Relaxed surfaces of V2O5 (C2/m)

Miller indices refer to the conventional cell with roughly a = 15.3 Å, b = 3.6 Å, c = 10.1 Å, beta = 110.0°. A slab's termination, or an adsorbate's site, needn't be the most stable one. Unless it was free, the lattice is the bulk crystal's, which may come from another functional.

A (201) slab with H added as an adsorbate (1 H, 60 O and 24 V atoms, net moment 1 μB), relaxed in r2SCAN+U with the first 28 atoms held:
85
Lattice="7.1451 0 0 -1.7863 14.7433 0 0 0 24.4335" pbc="T T F"
O -0.005 0.398 5.747
O 3.57 0.396 5.745
O -0.004 13.538 6.834
O 3.569 13.536 6.836
V 1.782 14.092 6.906
V 5.354 14.092 6.907
O 1.78 5.383 7.03
O 5.358 5.382 7.031
O 1.783 12.019 7.023
O 5.355 12.019 7.024
O -0.004 9.931 7.356
O 3.569 9.931 7.356
V -0.004 11.709 7.58
V 3.568 11.709 7.582
O 1.783 2.617 7.97
O 5.357 2.616 7.97
O 1.782 8.023 8.118
O 5.355 8.024 8.119
V 1.783 6.076 8.423
V 5.356 6.075 8.425
O -0.006 0.141 8.476
O 3.57 0.143 8.475
V -0.004 8.551 8.479
V 3.568 8.552 8.479
O -0.004 6.558 8.715
O 3.568 6.557 8.71
O -0.003 11.958 9.121
O 3.568 11.958 9.122
V 1.784 2.859 9.509
V 5.355 2.857 9.509
O 1.78 4.709 9.655
O 5.357 4.709 9.655
O -0.004 9.167 9.905
O 3.568 9.165 9.906
O -0.004 2.651 10.018
O 3.569 2.655 10.007
V -0.004 0.406 10.249
V 3.568 0.397 10.243
O 1.782 0.961 10.224
O 5.355 0.961 10.225
O 1.781 13.709 10.903
O 5.355 13.731 10.947
O 1.774 6.92 11.013
O 5.362 6.919 11.013
O -0.004 4.928 11.695
O 3.568 4.945 11.692
V 1.779 5.492 11.681
V 5.357 5.491 11.681
O 1.787 3.252 11.896
O 5.35 3.252 11.898
O -0.012 11.444 12.005
O 3.576 11.443 12.004
O 3.568 1.189 12.237
O -0.004 1.207 12.252
V -0.004 3.006 12.395
V 3.568 3.037 12.4
O -0.007 8.666 12.814
O 3.569 8.664 12.814
O 0.012 14.059 13.157
O 3.552 14.058 13.156
V 0.008 12.071 13.426
V 3.556 12.071 13.425
O 1.778 5.754 13.455
O 5.357 5.752 13.456
V 1.782 14.54 13.451
V 5.354 14.512 13.485
O 1.782 12.58 13.788
O 5.354 12.625 13.8
O 3.566 3.257 13.945
O -0.002 3.195 13.963
V -0.007 8.924 14.353
V 3.569 8.923 14.353
O -0.027 10.707 14.568
O 3.59 10.706 14.566
O 3.569 0.501 14.844
O 1.781 8.621 14.911
O 5.353 8.612 14.914
O -0.006 0.636 14.956
V 1.781 6.541 15.02
V 5.354 6.539 15.021
H -0.004 1.61 15.05
O -0.005 7.099 15.101
O 3.567 7.096 15.102
O 1.777 5.483 16.175
O 5.358 5.482 16.177

A (201) slab with H added as an adsorbate (1 H, 60 O and 24 V atoms, net moment 1 μB), relaxed in r2SCAN+U with the first 28 atoms held:
85
Lattice="7.1451 0 0 -1.7863 14.7433 0 0 0 24.4335" pbc="T T F"
O -0.005 0.398 5.747
O 3.57 0.396 5.745
O -0.004 13.538 6.834
O 3.569 13.536 6.836
V 1.782 14.092 6.906
V 5.354 14.092 6.907
O 1.78 5.383 7.03
O 5.358 5.382 7.031
O 1.783 12.019 7.023
O 5.355 12.019 7.024
O -0.004 9.931 7.356
O 3.569 9.931 7.356
V -0.004 11.709 7.58
V 3.568 11.709 7.582
O 1.783 2.617 7.97
O 5.357 2.616 7.97
O 1.782 8.023 8.118
O 5.355 8.024 8.119
V 1.783 6.076 8.423
V 5.356 6.075 8.425
O -0.006 0.141 8.476
O 3.57 0.143 8.475
V -0.004 8.551 8.479
V 3.568 8.552 8.479
O -0.004 6.558 8.715
O 3.568 6.557 8.71
O -0.003 11.958 9.121
O 3.568 11.958 9.122
V 5.355 2.841 9.511
V 1.784 2.855 9.509
O 1.784 4.701 9.66
O 5.353 4.719 9.671
O -0.003 9.168 9.904
O 3.567 9.168 9.904
O -0.004 2.654 10.02
O 3.57 2.654 10.011
V -0.001 0.388 10.245
V 3.568 0.387 10.245
O 1.783 0.951 10.229
O 5.356 0.956 10.221
O 1.784 13.699 10.902
O 5.355 13.698 10.899
O 1.784 6.92 11.029
O 5.352 6.969 11.122
V 5.355 5.459 11.576
O 0.036 4.901 11.745
V 1.784 5.481 11.677
O 3.53 4.906 11.758
O 1.784 3.171 11.937
O 5.354 3.221 11.906
O -0.015 11.481 12.021
O 3.581 11.48 12.018
O -0.016 1.172 12.247
O 3.583 1.174 12.251
V 0.002 3.034 12.402
V 3.567 3.037 12.422
O -0.02 8.732 12.803
O 3.587 8.731 12.797
O -0.004 14.091 13.205
O 3.57 14.085 13.204
V -0.006 12.104 13.444
V 3.572 12.102 13.441
O 1.771 5.742 13.501
V 1.784 14.567 13.491
V 5.354 14.571 13.495
O 5.373 5.508 13.699
O 1.783 12.621 13.797
O 5.355 12.63 13.813
O 3.617 3.249 13.972
O -0.064 3.256 13.956
H 5.502 4.597 14.021
V 0.005 8.966 14.344
V 3.562 8.963 14.338
O -0.014 10.739 14.585
O 3.578 10.736 14.581
O -0.009 0.534 14.884
O 3.575 0.519 14.884
O 1.784 8.657 14.881
O 5.354 8.653 14.94
V 1.779 6.564 15.009
O 3.575 7.125 15.045
V 5.353 6.65 15.147
O -0.011 7.138 15.063
O 1.78 5.535 16.193
O 5.358 5.8 16.453

A (201) slab with H added as an adsorbate (1 H, 60 O and 24 V atoms, net moment 1 μB), relaxed in r2SCAN+U with the first 28 atoms held:
85
Lattice="7.1451 0 0 -1.7863 14.7433 0 0 0 24.4335" pbc="T T F"
O -0.005 0.398 5.747
O 3.57 0.396 5.745
O -0.004 13.538 6.834
O 3.569 13.536 6.836
V 1.782 14.092 6.906
V 5.354 14.092 6.907
O 1.78 5.383 7.03
O 5.358 5.382 7.031
O 1.783 12.019 7.023
O 5.355 12.019 7.024
O -0.004 9.931 7.356
O 3.569 9.931 7.356
V -0.004 11.709 7.58
V 3.568 11.709 7.582
O 1.783 2.617 7.97
O 5.357 2.616 7.97
O 1.782 8.023 8.118
O 5.355 8.024 8.119
V 1.783 6.076 8.423
V 5.356 6.075 8.425
O -0.006 0.141 8.476
O 3.57 0.143 8.475
V -0.004 8.551 8.479
V 3.568 8.552 8.479
O -0.004 6.558 8.715
O 3.568 6.557 8.71
O -0.003 11.958 9.121
O 3.568 11.958 9.122
V 1.783 2.835 9.512
V 5.355 2.848 9.51
O 1.783 4.695 9.648
O 5.354 4.695 9.664
O -0.008 9.17 9.904
O 3.572 9.17 9.904
O -0.005 2.644 10.021
O 3.571 2.644 10.019
V -0.006 0.392 10.246
V 3.57 0.39 10.246
O 1.782 0.949 10.227
O 5.355 0.951 10.237
O 1.784 6.959 10.924
O 1.783 13.704 10.911
O 5.353 13.705 10.91
O 5.352 6.911 10.994
V 1.782 5.499 11.526
V 5.354 5.479 11.655
O -0.038 4.919 11.75
O 3.602 4.919 11.756
O 1.783 3.233 11.905
O 5.356 3.188 11.968
O -0.009 11.416 12.011
O 3.569 11.422 12.006
O 0.009 1.174 12.27
O 3.554 1.174 12.267
V 0.006 3.05 12.435
V 3.564 3.052 12.44
O -0.089 8.596 12.842
O 3.643 8.594 12.84
O -0.008 14.029 13.192
O 3.567 14.038 13.191
V -0.006 12.039 13.433
V 3.565 12.042 13.43
O 5.36 5.794 13.489
O 1.776 5.886 13.49
V 1.778 14.534 13.465
V 5.354 14.533 13.47
O 1.781 12.571 13.782
O 5.351 12.565 13.792
O 0.071 3.27 13.985
O 3.503 3.264 13.989
V -0.041 8.878 14.375
V 3.593 8.877 14.373
O 0.01 10.653 14.566
O 3.545 10.653 14.559
O -0.001 0.475 14.87
O 3.561 0.475 14.865
O 1.777 8.531 14.86
V 1.777 6.536 14.976
O 5.347 8.581 14.973
V 5.351 6.471 15.051
O 0.006 7.058 15.189
O 3.545 7.054 15.19
H 1.688 4.321 15.834
O 1.762 5.24 16.136
O 5.352 5.33 16.134

A (201) slab with H added as an adsorbate (1 H, 60 O and 24 V atoms, net moment 1 μB), relaxed in r2SCAN+U with the first 28 atoms held:
85
Lattice="7.1451 0 0 -1.7863 14.7433 0 0 0 24.4335" pbc="T T F"
O -0.005 0.398 5.747
O 3.57 0.396 5.745
O -0.004 13.538 6.834
O 3.569 13.536 6.836
V 1.782 14.092 6.906
V 5.354 14.092 6.907
O 1.78 5.383 7.03
O 5.358 5.382 7.031
O 1.783 12.019 7.023
O 5.355 12.019 7.024
O -0.004 9.931 7.356
O 3.569 9.931 7.356
V -0.004 11.709 7.58
V 3.568 11.709 7.582
O 1.783 2.617 7.97
O 5.357 2.616 7.97
O 1.782 8.023 8.118
O 5.355 8.024 8.119
V 1.783 6.076 8.423
V 5.356 6.075 8.425
O -0.006 0.141 8.476
O 3.57 0.143 8.475
V -0.004 8.551 8.479
V 3.568 8.552 8.479
O -0.004 6.558 8.715
O 3.568 6.557 8.71
O -0.003 11.958 9.121
O 3.568 11.958 9.122
V 1.783 2.838 9.512
V 5.356 2.853 9.509
O 1.782 4.698 9.648
O 5.355 4.698 9.663
O -0.007 9.17 9.903
O 3.571 9.17 9.904
O -0.005 2.647 10.021
O 3.571 2.647 10.02
V -0.006 0.395 10.246
V 3.571 0.395 10.245
O 1.783 0.953 10.228
O 5.355 0.954 10.237
O 1.782 6.963 10.929
O 1.785 13.709 10.911
O 5.353 13.71 10.913
O 5.354 6.916 11.005
V 1.782 5.502 11.527
V 5.355 5.484 11.665
O -0.037 4.925 11.758
O 3.601 4.925 11.757
O 1.782 3.236 11.908
O 5.355 3.194 11.966
O -0.004 11.43 12
O 3.569 11.432 12
O 0.008 1.18 12.269
O 3.557 1.18 12.267
V 0.002 3.057 12.439
V 3.561 3.058 12.438
O -0.086 8.614 12.824
O 3.651 8.614 12.824
O -0.005 14.04 13.188
O 3.57 14.047 13.191
V -0.002 12.051 13.422
V 3.568 12.053 13.423
O 5.353 5.778 13.5
O 1.784 5.879 13.495
V 1.781 14.543 13.466
V 5.357 14.542 13.468
O 1.783 12.581 13.776
O 5.355 12.573 13.782
O 0.06 3.271 13.988
O 3.503 3.271 13.988
V -0.035 8.892 14.357
V 3.6 8.892 14.357
O 0.017 10.665 14.555
O 3.549 10.666 14.555
O 1.783 8.544 14.842
O 0.003 0.48 14.87
O 3.563 0.481 14.868
V 1.783 6.553 14.97
O 5.355 8.592 14.958
V 5.355 6.492 15.05
O 0.013 7.073 15.17
O 3.552 7.075 15.173
H 1.782 4.358 15.888
O 1.782 5.287 16.164
O 5.355 5.383 16.165

A (201) slab (60 O and 24 V atoms), relaxed in r2SCAN+U with the first 28 atoms held:
84
Lattice="7.1451 0 0 -1.7863 14.7433 0 0 0 24.4335" pbc="T T F"
O -0.005 0.398 5.747
O 3.57 0.396 5.745
O -0.004 13.538 6.834
O 3.569 13.536 6.836
V 1.782 14.092 6.906
V 5.354 14.092 6.907
O 1.78 5.383 7.03
O 5.358 5.382 7.031
O 1.783 12.019 7.023
O 5.355 12.019 7.024
O -0.004 9.931 7.356
O 3.569 9.931 7.356
V -0.004 11.709 7.58
V 3.568 11.709 7.582
O 1.783 2.617 7.97
O 5.357 2.616 7.97
O 1.782 8.023 8.118
O 5.355 8.024 8.119
V 1.783 6.076 8.423
V 5.356 6.075 8.425
O -0.006 0.141 8.476
O 3.57 0.143 8.475
V -0.004 8.551 8.479
V 3.568 8.552 8.479
O -0.004 6.558 8.715
O 3.568 6.557 8.71
O -0.003 11.958 9.121
O 3.568 11.958 9.122
V 1.783 2.857 9.509
V 5.356 2.856 9.509
O 1.783 4.708 9.656
O 5.355 4.708 9.656
O -0.004 9.166 9.906
O 3.568 9.165 9.906
O -0.003 2.651 10.014
O 3.569 2.651 10.014
V -0.003 0.399 10.244
V 3.569 0.399 10.243
O 1.783 0.96 10.232
O 5.355 0.96 10.234
O 1.783 13.715 10.911
O 5.356 13.715 10.913
O 1.783 6.928 11.005
O 5.354 6.927 11.005
O -0.003 4.94 11.688
O 3.569 4.939 11.689
V 1.783 5.502 11.677
V 5.355 5.502 11.677
O 1.783 3.25 11.908
O 5.355 3.25 11.908
O -0.004 11.464 12.022
O 3.569 11.464 12.021
O -0.003 1.19 12.266
O 3.569 1.19 12.266
V -0.004 3.042 12.412
V 3.569 3.042 12.413
O -0.004 8.674 12.817
O 3.57 8.675 12.817
O -0.004 14.08 13.207
O 3.569 14.079 13.206
O 1.783 5.768 13.444
O 5.355 5.768 13.444
V -0.004 12.083 13.446
V 3.569 12.083 13.446
V 1.783 14.562 13.494
V 5.355 14.562 13.494
O 1.783 12.614 13.804
O 5.355 12.614 13.804
O -0.003 3.283 13.952
O 3.569 3.283 13.952
V -0.003 8.93 14.357
V 3.569 8.93 14.357
O -0.003 10.709 14.575
O 3.569 10.709 14.575
O -0.004 0.511 14.888
O 3.57 0.511 14.888
O 1.783 8.619 14.914
O 5.355 8.62 14.915
V 1.783 6.544 15.02
V 5.355 6.544 15.021
O -0.004 7.1 15.102
O 3.569 7.1 15.102
O 1.783 5.484 16.17
O 5.355 5.484 16.17
